Relaxed structures: amorphous SiO2/HfO2 with an oxide layer of 75% Lu and 25% Ta

Each slab has the added oxide between SiO2 below and HfO2 above. Learned potentials melted, quenched and relaxed it. DFT then relaxed only its middle, for up to 12 steps.

A slab (Hf24Lu6O110Si24Ta2), relaxed in r2SCAN:
166
Lattice="10.5 0 0 0 10.5 0 0 0 29" pbc="T T F"
O 7.251 0.693 5.133
O 4.544 0.043 5.216
O 0.292 7.362 5.163
O 9.718 9.804 5.248
O 1.915 9.595 5.288
O 3.735 7.748 5.358
O 5.562 2.706 5.606
O 0.119 4.393 5.581
Si 0.486 8.895 5.733
Si 3.477 9.357 5.738
Si 5.759 1.071 5.77
Si 8.717 0.44 5.864
O 9.642 1.796 5.863
O 4.323 5.068 5.863
Si 0.344 5.976 6.06
Si 3.5 6.407 6.32
Si 5.507 4.121 6.478
O 1.92 6.02 6.537
Si 10.071 3.192 6.575
O 6.832 5.11 6.61
O 9.479 6.137 6.989
O 8.721 3.647 7.34
O 8.28 10.356 7.336
O 5.866 0.78 7.366
O 0.529 8.757 7.367
O 3.595 9.379 7.367
Si 8.234 5.179 7.477
O 4.152 6.838 7.747
O 0.654 3.058 7.791
O 6.113 8.684 7.752
O 5.189 3.599 7.986
Si 6.819 10.139 8.019
Si 4.563 8.34 8.171
O 0.574 0.648 8.363
Si 0.458 9.596 8.739
O 2.845 2.285 8.82
Si 1.238 2.052 8.88
O 8.023 5.581 9.007
Si 4.36 2.828 9.196
O 9.495 9.196 9.328
O 7.144 10.205 9.651
O 5.146 1.57 9.782
O 4.407 8.604 9.782
O 1.538 9.098 9.789
O 7.276 7.762 10.187
Si 8.23 9.087 10.257
O 0.616 2.296 10.351
Si 7.997 6.31 10.429
O 4.242 3.881 10.458
Lu 5.359 10.478 10.977
O 9.411 6.841 11.068
Lu 2.725 8.21 11.129
O 8.638 3.03 11.246
O 7.241 5.34 11.446
Si 10.278 3.093 11.481
O 0.253 4.599 11.73
O 8.688 9.251 11.8
Si 4.534 3.481 12.011
Si 7.598 3.916 12.196
O 3.586 9.903 12.159
O 3.715 2.071 12.309
O 6.111 3.222 12.33
Si 9.538 7.925 12.294
O 0.576 8.269 12.563
O 6.437 0.374 12.711
O 3.98 4.678 12.931
O 0.105 2.454 12.981
Si 3.33 0.728 13.14
O 2.893 7.106 13.1
O 1.809 0.431 13.576
O 8.327 4.172 13.587
O 8.783 7.274 13.574
Lu 10.416 4.622 13.811
Si 3.268 5.741 13.932
Lu 1.823 8.707 14.223
O 4.346 0.661 14.403
Ta 6.82 0.62 14.519
O 1.935 5.063 14.598
O 8.62 1.104 14.66
Hf 0.239 1.415 14.697
Si 8.237 6.752 15.014
O 6.831 6.007 15.099
O 4.225 6.236 15.142
O 6.638 9.471 15.272
O 0.253 10.044 15.394
O 9.463 5.769 15.544
O 10.408 3.213 15.634
O 5.981 1.552 16.034
O 2.105 1.798 15.97
O 4.204 3.84 16.074
O 2.733 9.675 16.061
O 8.399 7.872 16.179
Ta 5.431 5.253 16.326
O 0.913 7.885 16.276
Hf 3.946 0.912 16.383
Lu 2.048 3.828 16.532
Si 1.194 9.491 16.618
O 6.882 3.853 16.701
Hf 8.932 4.108 16.795
Hf 6.855 8.836 17.226
O 5.703 7.114 17.314
Hf 9.949 7.035 17.546
O 4.99 10.022 17.519
O 0.388 5.012 17.632
O 7.656 0.224 17.877
Hf 6.657 2.029 17.991
O 8.415 5.65 18.024
O 0.907 10.098 18.016
O 4.757 5.124 18.226
O 4.575 1.938 18.345
O 8.585 2.993 18.434
O 8.772 8.373 18.567
O 2.411 3.696 18.737
O 0.896 7.193 19.013
Hf 4.997 6.981 19.262
O 3.586 8.404 19.439
O 6.255 8.623 19.352
Hf 1.243 5.242 19.524
O 6.302 3.348 19.569
Hf 4.277 3.756 19.598
Hf 4.708 10.165 19.554
Hf 7.983 4.585 19.723
Hf 8.26 9.919 19.71
Lu 1.519 9.231 19.774
O 9.957 0.15 20.232
O 2.972 0.383 20.204
O 6.494 0.597 20.152
O 9.869 5.304 20.241
O 3.208 5.671 20.182
O 6.479 5.893 20.211
O 1.211 4.408 21.829
O 4.71 4.407 21.827
O 8.208 4.409 21.83
O 1.212 9.659 21.826
O 4.709 9.655 21.828
O 8.208 9.659 21.825
O 1.211 1.685 22.022
O 4.71 1.682 22.022
O 8.209 1.685 22.021
O 1.209 6.934 22.02
O 4.71 6.931 22.022
O 8.209 6.933 22.021
Hf 2.959 0.568 22.313
Hf 6.459 0.568 22.312
Hf 9.96 0.571 22.309
Hf 2.958 5.817 22.31
Hf 6.458 5.817 22.313
Hf 9.958 5.819 22.313
Hf 1.211 3.154 23.413
Hf 4.71 3.153 23.411
Hf 8.21 3.154 23.412
Hf 1.211 8.404 23.409
Hf 4.71 8.402 23.411
Hf 8.21 8.404 23.409
O 2.96 2.004 23.839
O 6.46 2.004 23.838
O 9.96 2.006 23.837
O 2.96 4.445 23.784
O 6.457 4.444 23.785
O 9.959 4.447 23.785
O 2.959 7.253 23.835
O 6.46 7.254 23.837
O 9.96 7.257 23.837
O 2.959 9.694 23.785
O 6.46 9.695 23.784
O 9.959 9.697 23.778

A slab (Hf24Lu6O110Si24Ta2), relaxed in r2SCAN:
166
Lattice="10.5 0 0 0 10.5 0 0 0 29" pbc="T T F"
O 6.674 5.241 5.097
O 9.338 4.465 5.237
O 5.724 2.921 5.341
O 8.583 6.984 5.326
O 5.652 0.36 5.47
O 0.932 2.723 5.613
O 3.814 4.537 5.552
O 0.122 8.522 5.568
O 7.84 9.416 5.565
Si 8.158 5.497 5.726
O 5.369 8.294 5.717
O 1.144 0.239 5.811
Si 5.435 4.437 5.795
O 3.397 1.702 5.904
O 3.029 6.829 5.933
Si 9.041 8.372 5.982
Si 5.002 1.686 6.087
Si 6.322 9.556 6.131
Si 0.051 3.935 6.191
Si 1.845 1.586 6.314
O 1.177 5.092 6.413
Si 1.333 9.261 6.415
Si 2.759 5.348 6.514
Si 4.019 7.942 6.549
O 2.973 9.179 6.458
O 7.952 1.611 6.807
O 5.596 4.886 7.358
O 8.157 5.403 7.354
O 5.412 1.902 7.632
O 9.838 3.473 7.586
O 8.956 8.503 7.604
O 6.14 9.698 7.748
O 1.737 1.59 7.933
Si 7.075 1.94 8.021
O 4.577 7.365 7.985
O 0.969 8.95 7.972
O 3.217 5.222 8.097
Si 8.679 4.283 8.404
Si 4.744 5.787 8.411
Si 9.995 9.21 8.617
O 9.903 0.354 8.666
O 7.448 3.324 8.862
Si 0.78 1.091 9.112
Si 6.041 10.291 9.234
O 7.139 0.938 9.363
O 4.63 0.548 9.752
O 9.206 4.946 9.809
O 5.137 5.479 9.935
O 9.806 8.445 10.017
O 1.64 0.058 10.145
O 0.7 2.207 10.371
O 6.285 9.217 10.44
Si 4.662 1.446 11.076
O 5.377 2.921 11.094
Si 5.59 4.536 11.15
Si 1.651 1.22 11.28
Si 8.736 4.998 11.341
Si 10.143 7.827 11.439
O 3.153 1.815 11.631
O 7.114 4.873 11.565
O 1.197 7.539 11.732
O 9.102 6.558 11.838
O 4.261 8.399 11.861
Si 5.599 9.288 11.916
O 5.179 0.415 12.275
O 9.392 4.015 12.417
O 4.677 5.095 12.434
Lu 3.087 6.964 12.54
O 9.591 8.831 12.612
O 1.272 0.764 12.774
O 6.596 8.767 13.056
Lu 8.146 7.669 13.742
Lu 0.74 9.4 13.815
Lu 3.081 1.107 14.072
O 3.016 9.444 14.1
O 3.521 3.303 14.172
Hf 5.26 4.411 14.29
O 1.492 7.241 14.328
Lu 9.172 3.686 14.408
O 6.516 6.024 14.458
O 4.079 7.052 14.643
O 6.883 3.378 14.811
O 9.554 5.777 14.942
O 8.841 1.503 15.126
Si 3.461 8.42 15.24
O 1.089 0.351 15.291
O 0.672 3.221 15.264
O 9.846 8.484 15.339
O 5.341 1.157 15.501
Ta 0.326 6.83 15.728
Hf 2.532 3.711 15.842
O 7.384 8.037 15.83
O 4.979 8.962 15.822
O 4.357 4.987 16.036
Ta 5.871 6.91 16.011
Hf 10.492 1.535 16.324
O 2.881 1.827 16.267
Hf 7.261 2.03 16.286
O 2.505 8.342 16.546
Si 5.422 10.402 16.494
O 1.618 5.517 16.639
O 6.981 10.452 16.977
O 8.919 3.051 17.055
O 6.589 5.921 17.348
Hf 8.53 8.839 17.288
O 9.993 7.298 17.533
O 9.672 10.485 17.58
O 4.58 7.223 17.701
O 4.303 10.494 17.699
Hf 3.231 5.729 17.916
O 3.28 3.687 17.991
O 6.536 2.766 18.125
O 0.955 1.869 18.202
Hf 2.955 1.568 18.267
Hf 3.253 8.826 18.476
O 7.402 8.138 18.736
O 2.07 7.088 18.936
Lu 8.545 3.674 19.064
O 2.056 10.29 19.076
Hf 0.055 0.334 19.389
Hf 5.317 3.632 19.411
Hf 6.041 6.882 19.377
Hf 0.127 7.042 19.445
O 6.852 5.003 19.726
O 4.294 5.421 19.682
O 4.181 1.99 19.822
O 9.691 5.371 19.794
O 9.88 8.874 19.796
O 9.344 1.813 19.894
O 4.539 8.486 19.868
O 0.376 0.065 21.526
O 5.624 0.056 21.521
O 0.37 3.574 21.523
O 5.619 3.56 21.517
O 0.378 7.079 21.533
O 5.626 7.055 21.524
O 3.095 0.063 21.718
O 8.345 0.064 21.722
O 3.089 3.563 21.709
O 8.342 3.569 21.716
O 3.096 7.066 21.721
O 8.348 7.068 21.728
Hf 4.206 1.814 21.998
Hf 9.455 1.818 22.003
Hf 4.209 5.312 22
Hf 9.46 5.318 22.012
Hf 4.211 8.813 22.005
Hf 9.464 8.818 22.017
Hf 1.622 0.067 23.111
Hf 6.871 0.061 23.109
Hf 1.621 3.566 23.106
Hf 6.867 3.562 23.105
Hf 1.627 7.068 23.116
Hf 6.873 7.06 23.113
O 0.321 1.825 23.477
O 2.765 1.817 23.528
O 5.57 1.813 23.475
O 8.012 1.814 23.528
O 0.329 5.322 23.486
O 2.771 5.312 23.527
O 5.574 5.305 23.478
O 8.017 5.311 23.537
O 0.327 8.826 23.497
O 2.771 8.818 23.533
O 5.576 8.809 23.483
O 8.017 8.814 23.539

A slab (Hf24Lu6O110Si24Ta2), relaxed in r2SCAN:
166
Lattice="10.5 0 0 0 10.5 0 0 0 29" pbc="T T F"
O 4.896 7.964 5.146
O 9.456 5.36 5.15
O 6.75 5.894 5.172
O 4.37 0.25 5.447
O 0.571 7.324 5.447
O 1.628 4.806 5.533
O 2.514 9.02 5.548
O 4.18 5.397 5.604
Si 5.356 6.507 5.765
O 6.089 2.103 5.913
O 3.513 2.834 5.891
Si 0.357 5.767 5.886
Si 4.083 9.208 5.871
O 0.042 10.028 5.901
Si 8.049 5.33 5.977
Si 1.043 8.726 6.107
Si 3.06 4.377 6.205
Si 4.574 1.642 6.265
O 7.927 3.803 6.485
O 8.487 1.21 6.682
Si 7.349 2.369 6.894
Si 9.803 0.37 7.105
O 8.207 6.273 7.298
O 5.62 6.753 7.348
O 0.142 5.611 7.507
O 4.476 9.098 7.451
O 1.114 8.47 7.699
O 0.369 1.413 7.809
O 2.906 4.525 7.828
O 4.504 1.344 7.869
O 9.441 9.755 8.233
Si 4.758 7.742 8.285
O 6.78 2.412 8.43
Si 9.351 6.058 8.411
O 3.315 7.041 8.452
Si 0.017 8.71 8.857
Si 5.526 1.645 9.098
Si 3.081 5.553 9.05
O 9.532 7.418 9.204
Si 0.488 2.013 9.355
O 6.116 0.236 9.602
O 1.346 3.316 9.596
O 8.71 5.076 9.574
O 9.414 2.42 9.732
O 5.281 8.005 9.828
O 4.413 5.088 9.907
O 1.795 5.688 9.975
O 0.736 8.857 10.248
O 1.115 0.858 10.333
O 4.939 2.52 10.305
Lu 7.372 7.037 10.383
Si 9.108 3.759 10.604
O 7.846 8.959 10.601
O 3.161 9.625 10.805
Si 6.895 10.186 10.923
Si 1.479 4.443 11.023
Si 1.564 9.985 11.04
Si 4.413 3.884 11.05
Si 4.468 8.759 11.191
O 10.413 4.153 11.401
O 2.879 3.649 11.505
O 7.728 0.852 11.628
O 8.01 3.619 11.774
O 5.625 9.668 11.836
O 7.303 6.36 12.235
O 4.145 7.527 12.157
O 5.262 4.261 12.354
O 1.472 5.529 12.38
O 1.107 9.897 12.569
Ta 8.191 1.796 13.198
Ta 7.257 4.897 13.42
O 9.975 2.018 13.656
Si 3.829 7.41 13.761
O 6.909 2.986 13.864
Si 1.829 5.193 13.87
O 3.367 5.843 14.071
O 2.479 8.265 14.057
Si 1.29 9.376 14.114
O 2.049 3.604 14.211
O 7.635 0.577 14.433
Lu 4.393 3.759 14.429
O 8.681 5.179 14.592
O 6.009 5.188 14.791
O 4.99 7.712 14.764
O 1.91 0.215 14.863
O 0.024 8.912 14.956
O 1.055 5.948 15.077
Hf 0.847 2.113 15.221
O 4.928 10.373 15.892
O 5.299 2.598 16.031
Hf 6.691 0.856 16.184
O 10.393 3.551 16.26
O 3.667 4.523 16.317
Hf 9.95 5.531 16.258
O 7.781 2.679 16.417
O 7.343 9.401 16.364
O 10.166 1.046 16.536
O 2.395 2.034 16.555
Hf 3.02 10.478 16.644
Lu 2.816 6.431 16.69
Lu 5.49 8.378 16.71
Lu 9.366 9.282 16.745
Lu 6.612 4.363 16.753
O 8.947 7.082 17.022
O 3.253 8.533 16.953
Hf 3.87 2.996 17.587
Hf 9.305 2.468 17.67
O 1.028 5.796 17.727
O 4.847 6.471 17.754
O 8.566 4.745 17.869
O 8.01 0.786 17.954
O 4.309 0.998 18.014
O 1.525 10.352 18.116
O 5.553 3.886 18.517
O 6.022 9.257 18.943
O 0.506 2.993 18.996
Hf 8.437 6.571 19.04
O 8.821 8.593 19.008
O 3.063 4.036 19.105
Hf 1.121 1.058 19.531
Hf 4.734 5.473 19.492
Hf 1.293 4.977 19.562
Hf 7.918 10.222 19.634
Hf 4.785 0.076 19.691
O 9.681 0.858 20.017
O 6.584 6.322 19.968
O 10.031 6.13 20.058
O 2.866 6.29 20.076
O 2.978 1.094 20.198
O 6.369 1.079 20.157
O 1.157 5.054 21.751
O 4.664 5.054 21.753
O 8.158 5.051 21.755
O 1.157 10.303 21.751
O 4.667 10.303 21.752
O 8.158 10.302 21.755
O 1.156 2.327 21.944
O 4.659 2.329 21.945
O 1.159 7.578 21.943
O 4.661 7.578 21.947
O 8.159 7.577 21.949
O 8.156 2.327 21.951
Hf 2.909 1.214 22.235
Hf 6.408 1.211 22.24
Hf 9.906 1.212 22.237
Hf 2.909 6.464 22.235
Hf 6.41 6.462 22.238
Hf 9.908 6.463 22.236
Hf 1.158 3.798 23.333
Hf 4.659 3.798 23.335
Hf 8.157 3.797 23.338
Hf 1.16 9.048 23.333
Hf 4.662 9.048 23.335
Hf 8.161 9.047 23.338
O 2.907 5.09 23.704
O 6.408 5.088 23.712
O 9.907 5.09 23.709
O 2.91 10.341 23.703
O 6.409 10.338 23.713
O 9.909 10.34 23.71
O 6.405 2.647 23.765
O 9.909 2.65 23.762
O 2.906 2.65 23.759
O 2.909 7.9 23.76
O 6.41 7.897 23.764
O 9.912 7.9 23.761

A slab (Hf24Lu6O110Si24Ta2), relaxed in r2SCAN:
166
Lattice="10.5 0 0 0 10.5 0 0 0 29" pbc="T T F"
O 3.771 7.743 5.136
O 9.585 5.311 5.24
O 9.933 0.17 5.414
O 9.465 2.635 5.363
O 1.26 6.575 5.413
O 5.697 9.625 5.417
O 1.648 9.165 5.514
O 7.476 1.032 5.777
Si 2.315 7.725 5.832
O 9.752 8.157 5.793
O 6.062 6.858 5.907
Si 5.131 8.196 5.923
Si 10.224 6.617 5.978
Si 9.016 1.282 6.13
O 4.958 1.707 6.113
Si 0.182 9.459 6.13
Si 6.038 0.501 6.24
Si 9.757 3.975 6.168
O 5.662 4.224 6.482
O 0.708 3.971 6.885
Si 4.71 3.021 7.051
O 3.136 3.356 7.079
Si 5.891 5.716 7.081
O 8.655 4.036 7.356
O 2.402 7.455 7.442
O 9.818 6.382 7.549
O 4.741 8.423 7.494
O 0.458 9.829 7.706
O 6.136 0.165 7.799
O 9.345 1.273 7.751
Si 1.774 3.389 7.95
O 4.539 5.926 7.973
O 7.151 5.95 8.07
Si 8.667 5.42 8.19
Si 3.788 7.325 8.249
O 1.317 1.88 8.381
Si 0.189 0.711 8.54
O 5.104 2.772 8.596
Si 5.7 1.262 9.083
O 1.926 4.276 9.276
O 9.022 5.434 9.778
O 3.862 7.635 9.812
O 7.008 1.578 9.983
O 4.691 0.417 10.081
O 10.224 0.565 10.053
O 0.364 7.304 10.287
O 2.104 9.898 10.447
O 8.173 7.895 10.468
Si 9.386 6.792 10.641
Lu 5.746 8.721 10.639
Si 1.803 3.619 10.761
O 2.84 2.371 10.941
O 0.293 3.067 10.986
Lu 2.138 7.824 11.109
Si 10.307 1.547 11.35
Ta 3.034 0.543 11.45
Si 7.279 1.22 11.565
O 7.08 10.102 11.684
O 2.143 4.857 11.751
O 8.813 1.622 11.947
O 4.12 9.207 12.02
O 0.964 0.921 12.291
O 9.441 6.656 12.319
O 6.276 7.526 12.338
O 6.266 1.981 12.546
Lu 8.241 8.502 12.588
O 4.024 6.255 12.736
O 6.353 4.945 12.94
Si 3.059 4.961 13.131
Si 5.599 6.344 13.184
O 1.925 8.392 13.183
O 3.965 3.674 13.389
O 3.027 0.273 13.458
Si 3.379 9.125 13.519
Hf 5.862 3.334 13.922
O 9.343 9.956 13.895
Lu 0.102 6.029 14.141
O 2.05 5.326 14.289
Lu 0.937 0.174 14.422
O 7.369 8.568 14.708
O 5.665 6.576 14.804
O 4.106 8.709 14.831
O 7.243 0.743 15.076
Si 8.213 9.979 15.076
O 8.175 6.158 15.191
O 7.499 3.582 15.291
O 0.783 1.986 15.369
O 10.069 4.413 15.538
Si 6.948 7.208 15.576
O 0.149 7.439 15.565
O 5.086 3.178 15.89
Si 8.499 4.692 15.932
O 1.615 9.661 16.22
O 8.965 9.628 16.453
Hf 6.679 1.869 16.687
Ta 0.979 3.28 16.698
Lu 3.355 8.256 16.776
O 2.021 4.851 17.121
O 6.665 7.547 17.12
Hf 0.215 8.514 17.106
O 2.585 2.384 17.438
O 8.317 2.17 17.546
Hf 4.095 4.084 17.488
O 8.448 5.008 17.48
O 4.032 6.284 17.519
O 6.448 0.021 17.558
O 1.696 7.607 18.064
O 5.359 2.312 18.343
O 0.167 3.037 18.332
O 9.262 7.562 18.333
Hf 7.935 9.105 18.288
O 4.347 8.924 18.481
O 5.572 4.832 18.7
O 9.204 10.39 18.905
Hf 2.154 5.932 19.071
Hf 5.416 7.036 19.078
Hf 5.35 0.006 19.245
Hf 8.887 5.689 19.268
Hf 9.088 1.83 19.379
O 3.028 4.016 19.379
Hf 2.141 2.2 19.515
O 6.538 8.905 19.647
O 8.073 3.767 19.735
Hf 6.191 3.33 19.89
O 0.326 5.776 19.912
O 3.675 1 19.996
O 7.076 1.297 20.037
O 7.19 6.364 20.009
O 0.455 1.306 20.084
O 3.777 6.514 20.087
O 2.03 2.41 21.689
O 5.536 2.409 21.683
O 9.034 2.41 21.686
O 2.035 7.66 21.699
O 5.537 7.661 21.7
O 9.038 7.664 21.701
O 2.036 5.135 21.887
O 5.536 5.135 21.883
O 9.035 5.137 21.888
O 2.034 10.383 21.887
O 5.535 10.382 21.886
O 9.035 10.382 21.894
Hf 0.284 1 22.175
Hf 3.785 0.999 22.169
Hf 7.285 0.998 22.171
Hf 0.286 6.253 22.181
Hf 3.786 6.252 22.18
Hf 7.285 6.253 22.18
Hf 2.034 3.663 23.273
Hf 5.535 3.662 23.268
Hf 9.033 3.662 23.271
Hf 2.035 8.917 23.282
Hf 5.534 8.916 23.283
Hf 9.035 8.914 23.286
O 0.281 2.37 23.646
O 3.786 2.37 23.639
O 7.284 2.368 23.64
O 0.284 4.81 23.701
O 3.787 4.811 23.701
O 7.282 4.809 23.701
O 0.288 7.622 23.657
O 3.785 7.622 23.653
O 7.286 7.62 23.655
O 0.286 10.065 23.708
O 3.785 10.066 23.704
O 7.281 10.063 23.707

A slab (Hf24Lu6O110Si24Ta2), relaxed in r2SCAN:
166
Lattice="10.5 0 0 0 10.5 0 0 0 29" pbc="T T F"
O 0.125 0.099 5.1
O 0.422 7.996 5.158
O 2.744 9.601 5.307
O 8.546 9.056 5.404
O 8.246 1.367 5.525
Si 1.164 9.407 5.566
O 7.656 3.997 5.709
O 8.871 6.288 5.667
Si 9.131 0.048 5.807
Si 9.46 7.758 5.888
O 6.388 6.367 6.244
O 4.395 0.877 6.257
O 4.925 8.612 6.322
Si 7.702 5.45 6.443
Si 7.792 2.586 6.514
Si 3.871 9.848 6.492
O 3.899 6.18 6.964
Si 5.206 7.167 7.005
O 3.931 3.467 7.068
O 6.352 2.299 7.168
O 1.158 9.436 7.178
Si 4.771 2.083 7.3
O 9.299 10.493 7.436
O 9.624 7.905 7.523
O 8.867 2.793 7.725
Si 3.706 4.853 7.9
O 7.91 5.144 8.049
Si 10.282 9.322 7.984
O 3.472 9.816 8.08
O 2.251 5.004 8.599
O 5.641 7.363 8.57
O 4.45 1.598 8.813
Si 8.786 3.986 8.836
O 4.891 4.892 9.021
O 10.298 4.449 9.204
Si 4.065 0.114 9.348
O 10.444 9.409 9.549
Si 1.142 5.114 9.803
Si 5.335 6.287 9.757
O 5.297 9.827 10.063
O 8.106 3.483 10.178
O 2.94 0.218 10.505
O 0.683 6.536 10.483
O 3.948 6.721 10.544
O 6.529 6.217 10.794
O 1.766 4.365 11.113
Si 10.39 9.848 11.06
O 0.654 0.766 11.322
O 8.915 10.176 11.628
Si 7.775 3.447 11.744
Si 5.219 9.691 11.684
Si 2.2 0.804 11.8
O 6.205 3.459 11.937
O 2.789 2.309 12.042
Si 3.67 7.213 12.049
O 0.52 8.688 11.965
Si 0.683 7.066 12.051
O 3.937 8.793 12.111
O 5.174 0.63 12.331
O 6.497 8.836 12.329
O 8.566 2.174 12.391
Si 2.088 3.733 12.549
O 8.328 4.704 12.616
O 2.205 6.852 12.596
Lu 6.813 6.242 12.801
Si 8.938 0.709 12.873
Lu 4.804 2.513 13.025
O 4.658 6.465 13.097
O 10.191 6.457 13.141
O 2.292 0.17 13.284
O 0.843 3.484 13.48
O 3.362 4.253 13.462
O 7.781 0.161 13.915
O 10.172 0.618 13.925
Si 6.903 9.273 13.858
Lu 9.785 4.57 14.191
O 7.752 7.907 14.279
O 5.98 4.808 14.431
O 5.613 9.659 14.69
Ta 4.198 5.499 14.899
Ta 1.338 10.211 14.913
O 5.009 2.126 15.097
O 0.367 8.617 15.162
O 8.605 3.098 15.302
O 4.714 7.246 15.447
O 2.461 5.649 15.685
Hf 9.184 7.778 15.78
Lu 9.021 1.069 15.86
O 2.985 9.887 15.861
Lu 6.599 3.488 15.969
Hf 4.99 0.423 16.087
O 10.012 5.859 16.115
O 0.676 0.748 16.277
O 8.459 9.494 16.41
O 6.837 1.411 16.801
O 4.742 4.637 16.752
Si 5.454 7.728 16.785
O 6.845 6.863 16.851
O 5.883 9.271 17.143
Hf 1.232 5.808 17.221
O 3.918 0.653 17.887
O 7.686 4.115 17.917
O 1.279 7.64 17.882
O 4.185 7.6 17.879
O 9.047 7.654 18.005
Lu 2.609 9.345 18.047
O 8.988 0.825 18.138
O 2.371 4.326 18.186
Hf 7.673 9.49 18.333
Hf 7.627 6.048 18.61
Hf 7.512 2.231 18.706
Hf 4.358 4.336 18.769
O 5.569 2.746 18.984
O 6.542 0.414 19.335
O 5.797 5.644 19.316
O 0.523 5.684 19.28
O 6.682 7.976 19.306
O 0.934 9.629 19.431
O 0.765 2.376 19.525
Hf 10.326 7.707 19.585
Hf 10.233 0.736 19.746
Hf 4.651 0.985 19.669
Hf 4.847 7.464 19.793
Hf 1.482 4.076 20.004
O 3.85 9.418 20.023
O 8.945 9.414 20.082
O 3.384 2.7 20.166
O 3.445 5.857 20.156
O 8.77 6.273 20.201
O 8.702 2.263 20.254
O 4.878 0.722 21.82
O 10.13 0.723 21.831
O 4.878 4.229 21.825
O 10.129 4.226 21.832
O 4.878 7.721 21.822
O 10.131 7.72 21.831
O 2.351 0.722 22.017
O 7.603 0.723 22.021
O 2.349 4.226 22.012
O 7.604 4.224 22.022
O 2.348 7.719 22.018
O 7.602 7.723 22.024
Hf 3.467 2.474 22.299
Hf 8.72 2.473 22.312
Hf 3.469 5.973 22.304
Hf 8.72 5.975 22.315
Hf 3.466 9.471 22.301
Hf 8.718 9.473 22.314
Hf 0.886 0.721 23.412
Hf 6.128 0.722 23.406
Hf 0.886 4.222 23.413
Hf 6.132 4.223 23.409
Hf 0.883 7.72 23.416
Hf 6.128 7.722 23.41
O 2.033 2.475 23.829
O 4.835 2.474 23.774
O 7.277 2.473 23.833
O 10.09 2.473 23.786
O 2.032 5.968 23.836
O 4.834 5.982 23.783
O 7.276 5.971 23.837
O 10.088 5.979 23.792
O 2.034 9.47 23.835
O 4.835 9.474 23.774
O 7.277 9.473 23.837
O 10.091 9.474 23.785
